Relaxed structures from a DFT study of the reaction O-Hf(MeCp)2(OMe)* + NH3 → O-Hf(MeCp)2(NH2)* + MeOH (co-reactant's ligand exchange; following O-H* + Hf(MeCp)2Me(OMe) → O-Hf(MeCp)2(OMe)* + CH4; the grafted Hf is bonded to one O of the surface) on α-cristobalite SiO2(101) with 4.9 single silanols per nm²

They can include metastable forms and reference structures, such as a clean host or a free molecule. Learned potentials proposed many of the starting structures, and made any amorphous part.

A slab (C12H31HfNO64Si32), relaxed in r2SCAN+rVV10 with the first 40 atoms held:
141
Lattice="12.8567 0 0 -2.0524 12.6918 0 0 0 27.5" pbc="T T F"
H 7.08 2.814 6
H 3.353 5.987 6
H -0.375 9.16 6
H 8.755 12.333 6
H 1.73 0.184 6.474
H 10.859 3.357 6.474
H 7.132 6.53 6.474
H 3.405 9.703 6.474
O 5.86 1.102 7.332
O 2.133 4.275 7.332
O 11.262 7.448 7.332
O 7.535 10.621 7.332
Si 6.589 2.542 7.355
Si 2.862 5.715 7.355
Si -0.866 8.888 7.355
Si 8.264 12.061 7.355
Si 2.254 0.295 7.843
O 9.267 0.518 7.773
Si 11.383 3.467 7.843
O 5.539 3.691 7.773
Si 7.656 6.64 7.843
O 1.812 6.864 7.773
Si 3.929 9.813 7.843
O 10.941 10.037 7.773
O 0 2.816 7.898
O 9.129 5.989 7.898
O 5.402 9.162 7.898
O 1.675 12.335 7.898
Si 5.232 0.017 8.345
O 2.383 1.84 8.29
Si 1.505 3.19 8.345
O 11.512 5.013 8.29
Si 10.634 6.363 8.345
O 7.785 8.186 8.29
Si 6.907 9.536 8.345
O 4.058 11.358 8.29
O 7.806 2.577 8.414
O 4.078 5.75 8.414
O 0.351 8.923 8.414
O 9.481 12.096 8.414
Si 9.11 1.723 8.843
Si 10.772 11.238 8.846
O 10.408 2.681 8.862
Si 5.377 4.888 8.853
O 6.678 5.847 8.864
Si 1.651 8.066 8.861
O 2.954 9.02 8.864
O -0.773 12.184 8.868
O 5.282 0.65 9.82
O 1.554 3.814 9.833
O 10.68 7.006 9.821
O 6.867 10.173 9.837
O 8.958 1.14 10.338
O 5.191 4.276 10.338
O 10.485 10.669 10.328
O 1.477 7.524 10.377
O 0.176 2.079 11.233
O 9.231 5.303 11.188
O 1.84 11.629 11.248
Si 4.645 0.373 11.27
Si 0.93 3.514 11.286
Si 10.019 6.716 11.257
O 5.531 8.488 11.327
Si 6.281 9.926 11.326
O 3.586 1.549 11.592
O -0.114 4.693 11.647
O 8.993 7.903 11.62
O -0.305 10.152 11.834
Si 11.076 10.796 11.825
O 5.267 11.092 11.79
Si 9.468 1.351 11.856
Si 5.691 4.46 11.867
Si 1.945 7.687 11.924
O 10.934 0.723 12.109
O 7.179 3.867 12.087
O 9.59 2.916 12.247
O 5.785 6.023 12.239
O 3.424 7.089 12.152
Si 8.719 4.272 12.333
Si 1.171 10.604 12.315
O -1.616 12.342 12.28
O 5.809 0.445 12.379
Si 12.488 1.051 12.367
O 2.081 3.513 12.423
O 11.18 6.699 12.382
Si 4.981 7.414 12.414
O 2.018 9.235 12.395
O 7.514 9.95 12.375
O 8.419 0.595 12.804
Si 3.404 2.639 12.783
O 4.685 3.639 12.836
Si -0.357 5.844 12.76
O 0.908 6.846 12.842
Si 8.79 9.043 12.752
O 10.1 9.992 12.837
Si 5.073 12.309 12.857
O -0.145 1.725 13.838
O 8.912 4.982 13.792
O 1.137 11.306 13.782
H 0.905 12.243 13.801
O 5.205 7.979 13.919
H 0.767 1.715 14.16
O 3.103 1.885 14.175
H 9.801 4.913 14.167
O -0.71 5.148 14.192
H 6.129 8.086 14.182
O 8.426 8.334 14.176
H 7.085 2.387 14.316
H -0.352 4.267 14.343
H 8.738 7.429 14.296
O 4.853 11.854 14.369
H 3.789 1.373 14.759
H 3.074 9.428 14.899
H 9.245 1.011 15.15
C 7.323 2.126 15.338
H 4.791 3.294 15.537
C 8.465 1.411 15.78
N 4.52 0.446 15.904
C 2.741 9.474 15.935
H 5.656 9.644 15.859
H 1.881 12.307 15.855
H 1.755 9.94 15.956
Hf 4.514 12.565 16.193
H 2.63 8.444 16.288
C 6.539 2.46 16.467
C 5.339 3.342 16.476
H 5.651 4.381 16.617
H 4.131 1.003 16.661
C 5.132 10.155 16.65
C 3.725 10.207 16.783
C 8.372 1.272 17.181
H 4.657 3.101 17.295
C 7.171 1.898 17.601
C 5.718 10.946 17.661
H 9.089 0.783 17.819
H 6.776 11.088 17.816
C 3.447 11.037 17.901
H 2.461 11.282 18.267
C 4.668 11.493 18.445
H 6.817 1.979 18.619
H 4.783 12.135 19.304

A slab (C12H31HfNO64Si32), relaxed in r2SCAN+rVV10 with the first 40 atoms held:
141
Lattice="12.8567 0 0 -2.0524 12.6918 0 0 0 27.5" pbc="T T F"
H 7.08 2.814 6
H 3.353 5.987 6
H -0.375 9.16 6
H 8.755 12.333 6
H 1.73 0.184 6.474
H 10.859 3.357 6.474
H 7.132 6.53 6.474
H 3.405 9.703 6.474
O 5.86 1.102 7.332
O 2.133 4.275 7.332
O 11.262 7.448 7.332
O 7.535 10.621 7.332
Si 6.589 2.542 7.355
Si 2.862 5.715 7.355
Si -0.866 8.888 7.355
Si 8.264 12.061 7.355
Si 2.254 0.295 7.843
O 9.267 0.518 7.773
Si 11.383 3.467 7.843
O 5.539 3.691 7.773
Si 7.656 6.64 7.843
O 1.812 6.864 7.773
Si 3.929 9.813 7.843
O 10.941 10.037 7.773
O 0 2.816 7.898
O 9.129 5.989 7.898
O 5.402 9.162 7.898
O 1.675 12.335 7.898
Si 5.232 0.017 8.345
O 2.383 1.84 8.29
Si 1.505 3.19 8.345
O 11.512 5.013 8.29
Si 10.634 6.363 8.345
O 7.785 8.186 8.29
Si 6.907 9.536 8.345
O 4.058 11.358 8.29
O 7.806 2.577 8.414
O 4.078 5.75 8.414
O 0.351 8.923 8.414
O 9.481 12.096 8.414
Si 9.11 1.723 8.844
Si 5.378 4.889 8.849
Si 10.775 11.236 8.85
O 10.408 2.681 8.862
O 6.678 5.848 8.864
Si 1.651 8.065 8.857
O 2.953 9.021 8.863
O -0.774 12.188 8.866
O 5.26 0.647 9.828
O 1.54 3.831 9.824
O 10.675 7.009 9.82
O 6.871 10.18 9.833
O 8.952 1.145 10.339
O 5.197 4.267 10.33
O 10.53 10.657 10.336
O 1.475 7.5 10.363
O 0.131 2.135 11.241
O 9.195 5.348 11.205
Si 4.617 0.404 11.283
Si 0.89 3.565 11.27
Si 9.998 6.754 11.255
O 5.469 8.539 11.31
Si 6.252 9.958 11.311
O 1.803 11.668 11.287
O 3.582 1.605 11.608
O -0.145 4.757 11.613
O 8.984 7.959 11.594
O 5.256 11.152 11.742
Si 9.446 1.379 11.861
Si 5.688 4.496 11.855
Si 1.943 7.694 11.905
Si 11.07 10.829 11.851
O -0.318 10.182 11.969
O 10.907 0.754 12.135
O 7.163 3.889 12.118
O 9.575 2.949 12.228
O 5.801 6.07 12.168
O 3.412 7.077 12.158
O -1.643 12.388 12.247
Si 8.705 4.302 12.345
O 2.045 9.252 12.317
O 5.771 0.461 12.409
Si 12.464 1.089 12.371
O 2.05 3.593 12.397
O 11.151 6.744 12.39
Si 4.967 7.435 12.388
O 7.466 9.965 12.383
Si 1.185 10.621 12.365
Si -0.379 5.889 12.748
Si 8.761 9.079 12.743
O 8.382 0.643 12.81
Si 3.372 2.728 12.757
O 4.655 3.718 12.831
O 0.887 6.889 12.837
O 10.053 10.049 12.843
Si 5.056 12.329 12.849
O -0.149 1.754 13.842
O 8.915 4.993 13.809
O 1.142 11.28 13.839
O 5.219 7.971 13.9
H 6.15 8.056 14.148
H 0.764 1.707 14.162
O 3.035 2.046 14.189
H 9.813 4.935 14.164
O -0.725 5.171 14.171
O 8.401 8.343 14.156
H 1.863 11.815 14.202
H -0.35 4.296 14.319
H 8.749 7.453 14.283
O 4.85 11.81 14.341
H 7.003 2.341 14.381
H 3.611 1.348 14.568
H 3.045 9.314 14.89
H 9.197 0.984 15.149
C 7.252 2.048 15.392
H 4.68 3.146 15.678
H 5.66 9.561 15.729
C 8.417 1.347 15.8
C 2.753 9.346 15.939
N 4.508 0.219 15.965
H 1.765 9.804 16.006
H 1.774 12.207 16.229
Hf 4.508 12.443 16.208
H 2.66 8.311 16.28
H 4.167 1.084 16.371
C 6.478 2.333 16.54
C 5.263 3.194 16.597
C 5.169 10.038 16.561
H 5.56 4.237 16.732
C 3.769 10.071 16.758
C 8.348 1.172 17.197
H 4.618 2.934 17.44
C 5.793 10.803 17.567
C 7.138 1.756 17.651
H 6.855 10.956 17.675
H 9.084 0.68 17.812
C 3.536 10.858 17.918
H 2.567 11.08 18.34
C 4.775 11.31 18.419
H 6.794 1.801 18.674
H 4.923 11.929 19.291

A slab (C12H31HfNO64Si32), relaxed in r2SCAN+rVV10 with the first 40 atoms held:
141
Lattice="12.8567 0 0 -2.0524 12.6918 0 0 0 27.5" pbc="T T F"
H 7.08 2.814 6
H 3.353 5.987 6
H -0.375 9.16 6
H 8.755 12.333 6
H 1.73 0.184 6.474
H 10.859 3.357 6.474
H 7.132 6.53 6.474
H 3.405 9.703 6.474
O 5.86 1.102 7.332
O 2.133 4.275 7.332
O 11.262 7.448 7.332
O 7.535 10.621 7.332
Si 6.589 2.542 7.355
Si 2.862 5.715 7.355
Si -0.866 8.888 7.355
Si 8.264 12.061 7.355
Si 2.254 0.295 7.843
O 9.267 0.518 7.773
Si 11.383 3.467 7.843
O 5.539 3.691 7.773
Si 7.656 6.64 7.843
O 1.812 6.864 7.773
Si 3.929 9.813 7.843
O 10.941 10.037 7.773
O 0 2.816 7.898
O 9.129 5.989 7.898
O 5.402 9.162 7.898
O 1.675 12.335 7.898
Si 5.232 0.017 8.345
O 2.383 1.84 8.29
Si 1.505 3.19 8.345
O 11.512 5.013 8.29
Si 10.634 6.363 8.345
O 7.785 8.186 8.29
Si 6.907 9.536 8.345
O 4.058 11.358 8.29
O 7.806 2.577 8.414
O 4.078 5.75 8.414
O 0.351 8.923 8.414
O 9.481 12.096 8.414
Si 9.11 1.722 8.845
O 10.408 2.681 8.862
Si 5.378 4.89 8.85
O 6.678 5.849 8.863
Si 1.65 8.064 8.855
O 2.952 9.021 8.864
Si 10.777 11.237 8.85
O -0.774 12.189 8.866
O 5.247 0.642 9.83
O 1.539 3.835 9.822
O 10.668 7.013 9.819
O 6.884 10.178 9.831
O 8.953 1.144 10.342
O 5.205 4.282 10.338
O 10.544 10.66 10.34
O 1.462 7.488 10.354
O 0.135 2.139 11.241
O 9.193 5.359 11.214
Si 4.616 0.424 11.295
Si 0.887 3.574 11.267
Si 9.995 6.765 11.257
O 5.467 8.551 11.311
Si 6.254 9.967 11.304
O 1.796 11.691 11.342
O 3.59 1.632 11.616
O -0.156 4.76 11.605
O 8.983 7.97 11.602
O 5.261 11.175 11.7
Si 9.448 1.382 11.863
Si 5.692 4.516 11.864
Si 1.942 7.682 11.891
Si 11.079 10.837 11.858
O -0.312 10.185 11.996
O 10.911 0.759 12.137
O 7.163 3.902 12.134
O 3.412 7.058 12.122
O 9.575 2.954 12.219
O 5.812 6.089 12.184
O 2.054 9.239 12.294
O -1.634 12.397 12.25
O 5.787 0.489 12.402
Si 12.468 1.096 12.372
O 2.046 3.614 12.395
Si 8.708 4.307 12.351
O 11.153 6.757 12.388
Si 4.956 7.445 12.383
O 7.46 9.977 12.386
Si 1.197 10.607 12.39
Si -0.383 5.893 12.742
Si 8.759 9.095 12.747
O 8.389 0.643 12.818
Si 3.371 2.758 12.762
O 4.65 3.751 12.839
O 0.89 6.883 12.833
O 10.049 10.067 12.844
Si 5.059 12.332 12.828
O -0.148 1.764 13.843
O 8.93 4.985 13.82
O 5.147 7.997 13.897
O 1.196 11.191 13.898
H 0.766 1.732 14.16
O 3.032 2.078 14.195
H 9.837 4.947 14.155
O -0.736 5.172 14.163
H 6.056 8.163 14.174
O 8.407 8.372 14.167
H 1.855 11.828 14.213
H -0.36 4.298 14.313
H 8.732 7.473 14.29
O 4.838 11.758 14.296
H 3.621 1.386 14.568
H 7.112 2.286 14.602
H 9.204 0.696 15.17
H 3.609 9.328 15.323
C 7.357 1.874 15.571
N 4.493 0.269 15.901
C 8.467 1.049 15.875
H 4.93 3.17 15.986
H 6.126 9.687 16.153
C 3.899 9.798 16.25
H 1.132 10.255 16.213
Hf 4.419 12.267 16.18
H 1.658 12.375 16.172
H 4.282 1.186 16.275
C 5.235 9.985 16.687
C 6.627 2.097 16.763
C 5.485 3.044 16.918
C 8.404 0.725 17.244
H 5.863 4.032 17.193
C 1.544 10.25 17.223
C 3.032 10.348 17.217
H 4.794 2.734 17.705
H 1.239 9.31 17.69
H 9.123 0.127 17.78
C 7.253 1.354 17.791
H 1.087 11.056 17.801
C 5.195 10.66 17.927
C 3.838 10.915 18.239
H 6.045 10.931 18.533
H 6.935 1.313 18.823
H 3.47 11.417 19.123

A slab (C12H31HfNO64Si32), relaxed in r2SCAN+rVV10 with the first 40 atoms held:
141
Lattice="12.8567 0 0 -2.0524 12.6918 0 0 0 27.5" pbc="T T F"
H 7.08 2.814 6
H 3.353 5.987 6
H -0.375 9.16 6
H 8.755 12.333 6
H 1.73 0.184 6.474
H 10.859 3.357 6.474
H 7.132 6.53 6.474
H 3.405 9.703 6.474
O 5.86 1.102 7.332
O 2.133 4.275 7.332
O 11.262 7.448 7.332
O 7.535 10.621 7.332
Si 6.589 2.542 7.355
Si 2.862 5.715 7.355
Si -0.866 8.888 7.355
Si 8.264 12.061 7.355
Si 2.254 0.294 7.843
O 9.266 0.518 7.774
Si 11.383 3.467 7.843
O 5.539 3.691 7.774
Si 7.656 6.64 7.843
O 1.812 6.864 7.774
Si 3.929 9.813 7.843
O 10.942 10.037 7.774
O 0 2.816 7.898
O 9.129 5.989 7.898
O 5.402 9.162 7.898
O 1.675 12.335 7.898
Si 5.232 0.017 8.345
O 2.383 1.84 8.29
Si 1.505 3.19 8.345
O 11.512 5.013 8.29
Si 10.634 6.363 8.345
O 7.785 8.186 8.29
Si 6.907 9.536 8.345
O 4.058 11.358 8.29
O 7.806 2.577 8.414
O 4.078 5.75 8.414
O 0.351 8.923 8.414
O 9.48 12.096 8.414
Si 9.11 1.722 8.846
O 10.408 2.68 8.863
Si 5.378 4.89 8.851
O 6.678 5.849 8.864
Si 1.65 8.065 8.855
O 2.952 9.02 8.864
Si 10.777 11.237 8.851
O -0.774 12.189 8.866
O 5.247 0.644 9.83
O 1.54 3.836 9.821
O 10.668 7.012 9.82
O 6.884 10.179 9.831
O 8.953 1.144 10.342
O 5.203 4.283 10.339
O 10.547 10.66 10.341
O 1.461 7.489 10.354
O 0.133 2.141 11.239
O 9.192 5.359 11.217
Si 4.614 0.423 11.293
Si 0.886 3.575 11.266
Si 9.995 6.765 11.258
O 5.469 8.549 11.31
Si 6.254 9.967 11.304
O 1.794 11.69 11.335
O 3.588 1.63 11.616
O -0.156 4.762 11.604
O 8.983 7.971 11.603
O 5.26 11.173 11.702
Si 9.447 1.381 11.863
Si 5.691 4.516 11.865
Si 1.942 7.682 11.891
Si 11.078 10.839 11.86
O -0.313 10.188 12.005
O 10.911 0.76 12.138
O 7.162 3.901 12.134
O 3.411 7.059 12.122
O 9.573 2.953 12.222
O 5.811 6.088 12.188
O 2.054 9.24 12.294
O -1.635 12.399 12.251
O 5.784 0.486 12.402
Si 12.468 1.099 12.372
O 2.045 3.614 12.394
Si 8.706 4.306 12.353
O 11.152 6.756 12.389
Si 4.955 7.446 12.384
O 7.459 9.977 12.386
Si 1.199 10.609 12.389
Si -0.383 5.893 12.743
Si 8.758 9.095 12.748
O 8.387 0.642 12.818
Si 3.369 2.757 12.761
O 4.65 3.748 12.839
O 0.89 6.884 12.833
O 10.047 10.069 12.845
Si 5.057 12.332 12.827
O -0.146 1.768 13.841
O 8.925 4.983 13.823
O 5.145 8 13.896
O 1.207 11.201 13.895
H 0.769 1.736 14.156
O 3.028 2.08 14.194
H 9.832 4.945 14.158
O -0.733 5.171 14.163
H 6.055 8.164 14.175
O 8.406 8.371 14.168
H 1.882 11.824 14.203
H -0.36 4.294 14.31
H 8.728 7.471 14.288
O 4.833 11.763 14.296
H 3.616 1.39 14.572
H 7.126 2.288 14.584
H 9.207 0.692 15.173
H 3.572 9.35 15.327
C 7.364 1.881 15.557
N 4.49 0.282 15.915
C 8.468 1.053 15.872
H 4.93 3.178 15.954
H 6.101 9.686 16.13
H 1.114 10.288 16.246
Hf 4.415 12.279 16.179
H 1.655 12.384 16.174
H 4.276 1.197 16.293
C 3.877 9.816 16.252
C 6.627 2.115 16.744
C 5.219 9.99 16.674
C 5.487 3.065 16.887
H 5.865 4.057 17.148
C 8.397 0.739 17.243
C 3.025 10.37 17.231
C 1.536 10.284 17.253
H 4.798 2.766 17.68
H 1.228 9.348 17.727
H 9.109 0.14 17.788
C 7.245 1.375 17.78
H 1.093 11.097 17.831
C 5.198 10.663 17.915
C 3.847 10.928 18.244
H 6.057 10.925 18.512
H 6.921 1.342 18.81
H 3.494 11.429 19.134

A slab (C12H31HfNO64Si32), relaxed in r2SCAN+rVV10 with the first 40 atoms held:
141
Lattice="12.8567 0 0 -2.0524 12.6918 0 0 0 27.5" pbc="T T F"
H 7.08 2.814 6
H 3.353 5.987 6
H -0.375 9.16 6
H 8.755 12.333 6
H 1.73 0.184 6.474
H 10.859 3.357 6.474
H 7.132 6.53 6.474
H 3.405 9.703 6.474
O 5.86 1.102 7.332
O 2.133 4.275 7.332
O 11.262 7.448 7.332
O 7.535 10.621 7.332
Si 6.589 2.542 7.355
Si 2.862 5.715 7.355
Si -0.866 8.888 7.355
Si 8.264 12.061 7.355
Si 2.254 0.294 7.843
O 9.266 0.518 7.774
Si 11.383 3.467 7.843
O 5.539 3.691 7.774
Si 7.656 6.64 7.843
O 1.812 6.864 7.774
Si 3.929 9.813 7.843
O 10.942 10.037 7.774
O 0 2.816 7.898
O 9.129 5.989 7.898
O 5.402 9.162 7.898
O 1.675 12.335 7.898
Si 5.232 0.017 8.345
O 2.383 1.84 8.29
Si 1.505 3.19 8.345
O 11.512 5.013 8.29
Si 10.634 6.363 8.345
O 7.785 8.186 8.29
Si 6.907 9.536 8.345
O 4.058 11.358 8.29
O 7.806 2.577 8.414
O 4.078 5.75 8.414
O 0.351 8.923 8.414
O 9.48 12.096 8.414
Si 9.11 1.722 8.843
Si 10.772 11.238 8.846
O 10.408 2.681 8.862
Si 5.377 4.888 8.853
O 6.678 5.847 8.865
Si 1.652 8.066 8.861
O 2.954 9.021 8.864
O -0.773 12.184 8.868
O 5.283 0.65 9.82
O 1.553 3.813 9.834
O 10.68 7.006 9.821
O 6.866 10.174 9.837
O 8.958 1.139 10.337
O 5.191 4.277 10.338
O 10.483 10.67 10.328
O 1.48 7.523 10.377
O 0.17 2.083 11.237
O 9.228 5.306 11.188
O 1.83 11.633 11.241
Si 4.642 0.375 11.268
Si 0.927 3.517 11.287
Si 10.017 6.718 11.256
O 5.528 8.491 11.326
Si 6.279 9.928 11.325
O 3.585 1.553 11.59
O -0.113 4.7 11.647
O 8.992 7.907 11.618
O -0.31 10.152 11.835
Si 11.073 10.798 11.825
O 5.265 11.094 11.791
Si 9.465 1.352 11.856
Si 5.689 4.462 11.868
Si 1.946 7.691 11.924
O 10.93 0.723 12.113
O 7.177 3.869 12.09
O 9.589 2.918 12.244
O 5.784 6.025 12.239
O 3.424 7.093 12.16
Si 8.718 4.274 12.333
Si 1.167 10.608 12.31
O -1.618 12.345 12.277
O 5.802 0.441 12.381
Si 12.484 1.052 12.369
O 2.079 3.515 12.424
O 11.177 6.702 12.383
Si 4.982 7.417 12.416
O 2.018 9.241 12.388
O 7.511 9.951 12.376
O 8.412 0.6 12.803
Si 3.403 2.642 12.782
O 4.683 3.642 12.837
Si -0.357 5.85 12.76
O 0.906 6.853 12.842
Si 8.788 9.045 12.751
O 10.097 9.996 12.837
Si 5.069 12.31 12.857
O -0.147 1.722 13.841
O 8.913 4.982 13.792
O 1.134 11.309 13.777
H 0.891 12.244 13.796
O 5.215 7.984 13.919
H 0.766 1.714 14.162
O 3.101 1.887 14.175
H 9.803 4.915 14.164
O -0.711 5.155 14.193
H 6.14 8.093 14.178
O 8.424 8.333 14.173
H 7.064 2.397 14.323
H 8.737 7.429 14.293
H -0.341 4.281 14.352
O 4.853 11.856 14.37
H 3.787 1.372 14.753
H 3.131 9.523 14.811
H 9.238 1.033 15.137
C 7.309 2.133 15.342
H 4.746 3.253 15.583
C 8.459 1.424 15.774
H 1.892 12.292 15.828
N 4.519 0.438 15.895
C 2.819 9.451 15.852
H 5.738 9.676 15.892
H 1.801 9.832 15.933
H 2.803 8.389 16.111
Hf 4.513 12.566 16.195
C 6.531 2.457 16.478
C 5.324 3.331 16.501
H 5.633 4.375 16.603
H 4.116 0.977 16.658
C 3.759 10.188 16.746
C 5.171 10.172 16.664
C 8.375 1.276 17.174
H 4.673 3.105 17.348
C 7.173 1.893 17.606
C 5.7 10.967 17.701
H 9.1 0.79 17.806
C 3.422 11.003 17.858
H 6.748 11.13 17.899
H 2.417 11.22 18.191
C 4.611 11.487 18.449
H 6.825 1.968 18.626
H 4.679 12.123 19.317
